Relaxed structures from a DFT study of the etch step (*Si)2SiBr2 + HBr(g) → (*Si)SiBr3 + *SiH (HBr breaking the Si-Si back bond; once the site has reacted with 1 HBr) on Si(100)-(2×1), with one Br on each dimer atom

They can include metastable forms and reference structures, such as a clean host or a free molecule. Learned potentials proposed many of the starting structures, and made any amorphous part.

A slab (Br9H17Si56), relaxed in r2SCAN+rVV10 with the first 32 atoms held:
82
Lattice="10.8715 0 0 0 10.8715 0 0 0 25" pbc="T T F"
H 0.806 0.806 6.004
H 6.24 0.804 6
H 1.912 1.912 6.004
H 7.349 1.914 6
H 3.524 3.524 6.004
H 8.958 3.522 6
H 4.63 4.63 6.004
H 10.067 4.632 6
H 0.804 6.24 6
H 6.242 6.242 6.004
H 1.914 7.349 6
H 7.348 7.348 6.004
H 3.522 8.958 6
H 8.959 8.959 6.004
H 4.632 10.067 6
H 10.066 10.066 6.004
Si 0 0 6.927
Si 5.436 0 6.927
Si 2.718 2.718 6.927
Si 8.154 2.718 6.927
Si 0 5.436 6.927
Si 5.436 5.436 6.927
Si 2.718 8.154 6.927
Si 8.154 8.154 6.927
Si 4.077 1.359 8.286
Si 9.513 1.359 8.286
Si 1.359 4.077 8.286
Si 6.795 4.077 8.286
Si 4.077 6.795 8.286
Si 9.513 6.795 8.286
Si 1.359 9.513 8.286
Si 6.795 9.513 8.286
Si 8.135 0.018 9.638
Si 5.452 2.695 9.642
Si 10.868 2.741 9.642
Si 8.17 5.42 9.63
Si 0.026 8.128 9.647
Si 5.41 8.167 9.642
Si 2.727 10.86 9.645
Si 2.696 5.458 9.653
Si 4.076 4.071 10.935
Si 6.788 6.783 10.925
Si 9.518 9.514 10.92
Si 1.377 1.384 10.956
Si 9.541 4.111 11.041
Si 6.791 1.353 11.064
Si 1.363 6.797 11.097
Si 4.033 9.48 11.057
Si 0.011 -0.001 12.242
Si 8.154 8.144 12.231
Si 2.735 2.748 12.314
Si 5.444 5.409 12.259
Si 8.207 2.732 12.389
Si 5.399 10.829 12.409
Si 10.861 5.462 12.499
Si 2.703 8.142 12.528
Si 4.02 1.342 13.716
Si 9.571 1.318 13.669
Si 6.851 4.146 13.661
Si 6.799 9.417 13.656
Si 1.382 4.026 13.782
Si 4.159 6.68 13.755
Si 9.458 6.925 13.766
Si 1.245 9.583 13.78
H 4.187 4.036 14.849
Si 8.515 10.451 14.823
Si 5.26 2.963 14.862
Si 7.685 5.954 14.936
Si 5.942 7.626 14.944
Si 2.201 0.507 14.964
Si 0.462 2.195 14.957
Si 10.229 8.81 14.999
Si 2.791 5.325 15.157
Br 1.659 7.097 15.952
Br 7.738 0.062 16.838
Br 10.655 2.572 17.037
Br 5.834 2.743 16.97
Br 8.298 5.507 17.023
Br 2.793 0.038 17.055
Br 5.359 8.025 17.051
Br 2.965 4.42 17.206
Br 10.322 8.799 17.252

A slab (Br9H17Si56), relaxed in r2SCAN+rVV10 with the first 32 atoms held:
82
Lattice="10.8715 0 0 0 10.8715 0 0 0 27.5" pbc="T T F"
H 0.806 0.806 6.004
H 6.24 0.804 6
H 1.912 1.912 6.004
H 7.349 1.914 6
H 3.524 3.524 6.004
H 8.958 3.522 6
H 4.63 4.63 6.004
H 10.067 4.632 6
H 0.804 6.24 6
H 6.242 6.242 6.004
H 1.914 7.349 6
H 7.348 7.348 6.004
H 3.522 8.958 6
H 8.959 8.959 6.004
H 4.632 10.067 6
H 10.066 10.066 6.004
Si 0 0 6.927
Si 5.436 0 6.927
Si 2.718 2.718 6.927
Si 8.154 2.718 6.927
Si 0 5.436 6.927
Si 5.436 5.436 6.927
Si 2.718 8.154 6.927
Si 8.154 8.154 6.927
Si 4.077 1.359 8.286
Si 9.513 1.359 8.286
Si 1.359 4.077 8.286
Si 6.795 4.077 8.286
Si 4.077 6.795 8.286
Si 9.513 6.795 8.286
Si 1.359 9.513 8.286
Si 6.795 9.513 8.286
Si 8.135 0.018 9.638
Si 5.452 2.696 9.642
Si 10.868 2.741 9.642
Si 8.171 5.42 9.63
Si 0.026 8.127 9.647
Si 5.41 8.168 9.642
Si 2.727 10.86 9.645
Si 2.696 5.458 9.653
Si 4.076 4.072 10.936
Si 6.79 6.784 10.924
Si 9.517 9.514 10.92
Si 1.377 1.384 10.956
Si 9.541 4.111 11.041
Si 6.79 1.353 11.063
Si 1.363 6.796 11.098
Si 4.033 9.48 11.057
Si 0.011 -0.001 12.242
Si 8.154 8.145 12.231
Si 2.735 2.748 12.315
Si 5.444 5.413 12.258
Si 8.206 2.732 12.39
Si 5.4 10.83 12.409
Si 10.86 5.46 12.499
Si 2.702 8.143 12.527
Si 4.021 1.343 13.716
Si 9.572 1.318 13.669
Si 6.85 4.148 13.66
Si 6.799 9.418 13.657
Si 1.384 4.025 13.785
Si 4.16 6.683 13.756
Si 9.458 6.925 13.765
Si 1.246 9.583 13.78
H 4.181 4.041 14.846
Si 8.515 10.452 14.823
Si 5.256 2.968 14.86
Si 7.687 5.954 14.936
Si 5.945 7.625 14.945
Si 2.203 0.506 14.964
Si 0.462 2.193 14.958
Si 10.229 8.812 14.996
Si 2.794 5.325 15.16
Br 1.679 7.109 15.958
Br 7.722 0.056 16.835
Br 10.639 2.548 17.037
Br 5.839 2.759 16.966
Br 8.318 5.508 17.018
Br 2.801 0.035 17.052
Br 5.365 8.013 17.056
Br 2.944 4.401 17.204
Br 10.327 8.811 17.249

A slab (Br10H18Si56), relaxed in r2SCAN+rVV10 with the first 32 atoms held:
84
Lattice="10.8715 0 0 0 10.8715 0 0 0 27.5" pbc="T T F"
H 0.806 0.806 6.004
H 6.24 0.804 6
H 1.912 1.912 6.004
H 7.349 1.914 6
H 3.524 3.524 6.004
H 8.958 3.522 6
H 4.63 4.63 6.004
H 10.067 4.632 6
H 0.804 6.24 6
H 6.242 6.242 6.004
H 1.914 7.349 6
H 7.348 7.348 6.004
H 3.522 8.958 6
H 8.959 8.959 6.004
H 4.632 10.067 6
H 10.066 10.066 6.004
Si 0 0 6.927
Si 5.436 0 6.927
Si 2.718 2.718 6.927
Si 8.154 2.718 6.927
Si 0 5.436 6.927
Si 5.436 5.436 6.927
Si 2.718 8.154 6.927
Si 8.154 8.154 6.927
Si 4.077 1.359 8.286
Si 9.513 1.359 8.286
Si 1.359 4.077 8.286
Si 6.795 4.077 8.286
Si 4.077 6.795 8.286
Si 9.513 6.795 8.286
Si 1.359 9.513 8.286
Si 6.795 9.513 8.286
Si 8.135 0.019 9.638
Si 5.459 2.701 9.641
Si 10.857 2.744 9.641
Si 8.167 5.427 9.646
Si 0.025 8.129 9.648
Si 5.413 8.156 9.642
Si 2.733 10.854 9.632
Si 2.695 5.458 9.653
Si 1.368 1.365 10.923
Si 4.082 4.077 10.932
Si 9.51 9.508 10.922
Si 6.774 6.778 10.956
Si 4.043 9.481 11.041
Si 6.801 1.362 11.064
Si 9.547 4.121 11.058
Si 1.357 6.792 11.097
Si 0.008 0.001 12.232
Si 8.154 8.145 12.248
Si 2.74 2.712 12.254
Si 5.41 5.416 12.308
Si 8.198 2.753 12.409
Si 5.421 10.816 12.389
Si 0.012 5.454 12.529
Si 2.692 8.164 12.502
Si 4 1.3 13.651
Si 9.608 1.356 13.66
Si 6.814 4.133 13.713
Si 6.835 9.457 13.678
Si 1.472 3.997 13.755
Si 4.138 6.768 13.777
Si 9.44 6.907 13.784
Si 1.226 9.569 13.766
Si 5.194 2.883 14.846
H 4.121 3.961 14.835
Si 8.574 10.515 14.833
Si 2.196 0.47 14.939
Si 0.529 2.216 14.945
Si 7.646 5.95 14.969
Si 5.96 7.692 14.962
Si 10.21 8.795 15
Si 2.856 5.346 15.151
Br 1.122 6.532 15.97
Br 8.127 0.419 16.857
Br 5.395 2.26 16.94
Br 5.556 8.365 17.039
Br 2.614 10.705 17.023
Br 0.145 2.816 17.05
Br 8.107 5.346 17.056
Br 3.769 5.146 17.203
Br 10.208 8.671 17.25
H 2.419 7.365 18.441
Br 2.511 8.015 19.707

A slab (Br10H18Si56), relaxed in r2SCAN+rVV10 with the first 32 atoms held:
84
Lattice="10.8715 0 0 0 10.8715 0 0 0 27.5" pbc="T T F"
H 0.806 0.806 6.004
H 6.24 0.804 6
H 1.912 1.912 6.004
H 7.349 1.914 6
H 3.524 3.524 6.004
H 8.958 3.522 6
H 4.63 4.63 6.004
H 10.067 4.632 6
H 0.804 6.24 6
H 6.242 6.242 6.004
H 1.914 7.349 6
H 7.348 7.348 6.004
H 3.522 8.958 6
H 8.959 8.959 6.004
H 4.632 10.067 6
H 10.066 10.066 6.004
Si 0 0 6.927
Si 5.436 0 6.927
Si 2.718 2.718 6.927
Si 8.154 2.718 6.927
Si 0 5.436 6.927
Si 5.436 5.436 6.927
Si 2.718 8.154 6.927
Si 8.154 8.154 6.927
Si 4.077 1.359 8.286
Si 9.513 1.359 8.286
Si 1.359 4.077 8.286
Si 6.795 4.077 8.286
Si 4.077 6.795 8.286
Si 9.513 6.795 8.286
Si 1.359 9.513 8.286
Si 6.795 9.513 8.286
Si 8.136 0.019 9.638
Si 5.458 2.702 9.642
Si 10.858 2.744 9.642
Si 8.165 5.427 9.645
Si 0.026 8.128 9.647
Si 5.412 8.157 9.642
Si 2.733 10.855 9.63
Si 2.696 5.458 9.653
Si 1.37 1.364 10.924
Si 4.082 4.078 10.936
Si 9.511 9.508 10.919
Si 6.77 6.777 10.958
Si 4.043 9.485 11.04
Si 6.801 1.363 11.063
Si 9.545 4.121 11.057
Si 1.357 6.791 11.097
Si 0.009 0 12.231
Si 8.155 8.144 12.242
Si 2.742 2.709 12.257
Si 5.405 5.419 12.317
Si 8.196 2.754 12.409
Si 5.423 10.819 12.39
Si 0.011 5.452 12.527
Si 2.694 8.166 12.498
Si 4.008 1.304 13.659
Si 9.607 1.354 13.656
Si 6.812 4.134 13.717
Si 6.835 9.453 13.67
Si 1.47 3.991 13.754
Si 4.126 6.771 13.787
Si 9.442 6.909 13.779
Si 1.23 9.567 13.764
H 4.114 3.972 14.846
Si 8.573 10.511 14.823
Si 2.201 0.467 14.935
Si 0.528 2.207 14.945
Si 5.188 2.898 14.859
Si 7.649 5.951 14.966
Si 5.961 7.69 14.959
Si 10.214 8.798 14.996
Si 2.827 5.356 15.159
Br 1.029 6.453 15.963
Br 8.102 0.435 16.836
Br 5.398 2.317 16.966
Br 5.611 8.386 17.039
Br 2.649 10.707 17.017
Br 0.152 2.792 17.055
Br 8.136 5.362 17.052
Br 3.752 5.214 17.203
Br 10.224 8.702 17.247
Br 0.414 5.689 19.583
H 0.186 5.588 20.981

A slab (Br10H18Si56), relaxed in r2SCAN+rVV10 with the first 32 atoms held:
84
Lattice="10.8715 0 0 0 10.8715 0 0 0 27.5" pbc="T T F"
H 0.806 0.806 6.004
H 6.24 0.804 6
H 1.912 1.912 6.004
H 7.349 1.914 6
H 3.524 3.524 6.004
H 8.958 3.522 6
H 4.63 4.63 6.004
H 10.067 4.632 6
H 0.804 6.24 6
H 6.242 6.242 6.004
H 1.914 7.349 6
H 7.348 7.348 6.004
H 3.522 8.958 6
H 8.959 8.959 6.004
H 4.632 10.067 6
H 10.066 10.066 6.004
Si 0 0 6.927
Si 5.436 0 6.927
Si 2.718 2.718 6.927
Si 8.154 2.718 6.927
Si 0 5.436 6.927
Si 5.436 5.436 6.927
Si 2.718 8.154 6.927
Si 8.154 8.154 6.927
Si 4.077 1.359 8.286
Si 9.513 1.359 8.286
Si 1.359 4.077 8.286
Si 6.795 4.077 8.286
Si 4.077 6.795 8.286
Si 9.513 6.795 8.286
Si 1.359 9.513 8.286
Si 6.795 9.513 8.286
Si 8.135 0.018 9.638
Si 5.452 2.695 9.642
Si 10.868 2.741 9.642
Si 8.171 5.42 9.63
Si 0.025 8.127 9.648
Si 5.41 8.168 9.641
Si 2.726 10.861 9.645
Si 2.696 5.458 9.653
Si 4.076 4.072 10.935
Si 6.79 6.784 10.923
Si 9.517 9.515 10.92
Si 1.377 1.385 10.957
Si 9.541 4.11 11.041
Si 6.79 1.352 11.063
Si 1.363 6.796 11.097
Si 4.032 9.48 11.056
Si 0.011 0 12.243
Si 8.154 8.145 12.231
Si 2.736 2.749 12.316
Si 5.445 5.412 12.256
Si 8.207 2.73 12.39
Si 5.399 10.829 12.408
Si 10.861 5.459 12.499
Si 2.701 8.144 12.526
Si 4.02 1.341 13.716
Si 9.572 1.319 13.671
Si 6.846 4.144 13.658
Si 6.8 9.421 13.658
Si 1.384 4.027 13.787
Si 4.159 6.683 13.752
Si 9.459 6.925 13.763
Si 1.243 9.583 13.781
Si 8.515 10.454 14.826
Si 5.255 2.963 14.863
H 4.178 4.034 14.851
Si 7.688 5.95 14.93
Si 5.947 7.622 14.938
Si 2.203 0.505 14.965
Si 0.464 2.194 14.961
Si 10.226 8.81 14.999
Si 2.794 5.331 15.159
Br 1.694 7.129 15.951
Br 7.723 0.065 16.836
Br 10.651 2.559 17.041
Br 5.833 2.76 16.97
Br 8.309 5.501 17.017
Br 2.803 0.031 17.051
Br 5.378 8.001 17.063
Br 2.963 4.436 17.214
Br 10.312 8.795 17.25
H 5.81 5.697 18.792
Br 5.788 5.162 20.112

A slab (Br10H18Si56), relaxed in r2SCAN+rVV10 with the first 32 atoms held:
84
Lattice="10.8715 0 0 0 10.8715 0 0 0 27.5" pbc="T T F"
H 0.806 0.806 6.004
H 6.24 0.804 6
H 1.912 1.912 6.004
H 7.349 1.914 6
H 3.524 3.524 6.004
H 8.958 3.522 6
H 4.63 4.63 6.004
H 10.067 4.632 6
H 0.804 6.24 6
H 6.242 6.242 6.004
H 1.914 7.349 6
H 7.348 7.348 6.004
H 3.522 8.958 6
H 8.959 8.959 6.004
H 4.632 10.067 6
H 10.066 10.066 6.004
Si 0 0 6.927
Si 5.436 0 6.927
Si 2.718 2.718 6.927
Si 8.154 2.718 6.927
Si 0 5.436 6.927
Si 5.436 5.436 6.927
Si 2.718 8.154 6.927
Si 8.154 8.154 6.927
Si 4.077 1.359 8.286
Si 9.513 1.359 8.286
Si 1.359 4.077 8.286
Si 6.795 4.077 8.286
Si 4.077 6.795 8.286
Si 9.513 6.795 8.286
Si 1.359 9.513 8.286
Si 6.795 9.513 8.286
Si 8.141 0.016 9.642
Si 5.453 2.714 9.645
Si 10.856 2.733 9.634
Si 8.131 5.439 9.646
Si 0.043 8.131 9.64
Si 2.751 10.823 9.625
Si 2.699 5.47 9.65
Si 5.412 8.161 9.657
Si 1.361 1.308 10.884
Si 4.07 4.093 10.942
Si 9.532 9.499 10.914
Si 9.499 4.104 11.015
Si 6.738 6.778 11.002
Si 6.787 1.359 11.054
Si 1.396 6.831 11.1
Si 4.065 9.487 11.085
Si 2.72 2.662 12.174
Si 8.177 8.149 12.238
Si 0.038 10.836 12.249
Si 8.166 2.738 12.398
Si 5.357 5.422 12.391
Si 10.847 5.468 12.393
Si 5.43 10.853 12.438
Si 2.737 8.182 12.588
Si 1.393 4.008 13.533
Si 9.614 1.35 13.616
Si 4.018 1.398 13.683
Si 6.79 4.119 13.718
Si 9.499 6.888 13.728
Si 6.918 9.505 13.674
Si 1.304 9.615 13.855
Si 4.188 6.829 13.955
H 2.502 4.836 14.062
Si 0.48 2.303 14.854
Si 5.139 3.015 14.945
Si 7.733 5.912 14.909
Si 8.681 10.484 14.858
Si 2.191 0.646 14.958
Si 6.155 7.725 14.974
Si 10.303 8.729 14.987
H 4.089 4.041 15.167
Si 3.14 6.42 16.059
Br 1.092 5.624 16.287
Br 2.934 8.525 16.672
Br 8.283 0.241 16.937
Br 10.672 2.693 16.93
Br 5.767 2.356 16.951
Br 8.237 5.318 16.99
Br 2.648 0.718 17.149
Br 6.263 8.352 17.109
Br 10.389 8.451 17.195
Br 4.293 5.424 17.653

A slab (Br10H18Si56), relaxed in r2SCAN+rVV10 with the first 32 atoms held:
84
Lattice="10.8715 0 0 0 10.8715 0 0 0 27.5" pbc="T T F"
H 0.806 0.806 6.004
H 6.24 0.804 6
H 1.912 1.912 6.004
H 7.35 1.914 6
H 3.524 3.524 6.004
H 8.958 3.522 6
H 4.63 4.63 6.004
H 10.067 4.632 6
H 0.804 6.24 6
H 6.242 6.242 6.004
H 7.348 7.348 6.004
H 1.914 7.35 6
H 3.522 8.958 6
H 8.959 8.959 6.004
H 4.632 10.067 6
H 10.066 10.066 6.004
Si 0 0 6.927
Si 5.436 0 6.927
Si 2.718 2.718 6.927
Si 8.154 2.718 6.927
Si 0 5.436 6.927
Si 5.436 5.436 6.927
Si 2.718 8.154 6.927
Si 8.154 8.154 6.927
Si 4.077 1.359 8.286
Si 9.513 1.359 8.286
Si 1.359 4.077 8.286
Si 6.795 4.077 8.286
Si 4.077 6.795 8.286
Si 9.513 6.795 8.286
Si 1.359 9.513 8.286
Si 6.795 9.513 8.286
Si 2.715 0.024 9.646
Si 8.138 0.013 9.643
Si 5.439 2.701 9.645
Si 8.202 5.403 9.626
Si 0.023 8.111 9.64
Si 5.421 8.171 9.634
Si 10.865 2.741 9.657
Si 2.683 5.455 9.651
Si 4.06 4.083 10.942
Si 6.845 6.794 10.884
Si 9.527 9.494 10.914
Si 1.375 1.415 11.002
Si 4.051 9.528 11.015
Si 6.795 1.368 11.054
Si 9.539 4.089 11.085
Si 1.323 6.759 11.101
Si 5.49 5.435 12.174
Si 8.19 8.117 12.249
Si 0.004 10.848 12.239
Si 8.174 2.723 12.437
Si 2.73 2.796 12.391
Si 2.687 8.181 12.392
Si 5.416 10.862 12.4
Si 10.845 5.416 12.588
Si 4.142 6.759 13.532
Si 6.804 9.411 13.618
Si 9.518 1.233 13.677
Si 4.034 1.367 13.72
Si 6.759 4.138 13.679
Si 1.27 9.529 13.728
Si 9.412 6.85 13.854
Si 1.325 3.964 13.955
H 3.305 5.655 14.055
Si 2.243 0.423 14.912
Si 5.143 3.019 14.942
Si 5.848 7.673 14.852
Si 8.542 10.34 14.865
Si 0.427 1.996 14.973
Si 7.508 5.965 14.956
Si 10.301 8.721 14.985
H 4.124 4.074 15.175
Si 1.739 4.995 16.064
Br 2.557 7.029 16.315
Br 10.505 5.216 16.673
Br 5.823 2.379 16.937
Br 5.457 8.362 16.925
Br 7.924 10.717 16.951
Br 2.836 10.79 16.993
Br 10.66 1.884 17.104
Br 7.437 5.513 17.148
Br 10.597 8.63 17.19
Br 2.725 3.813 17.644
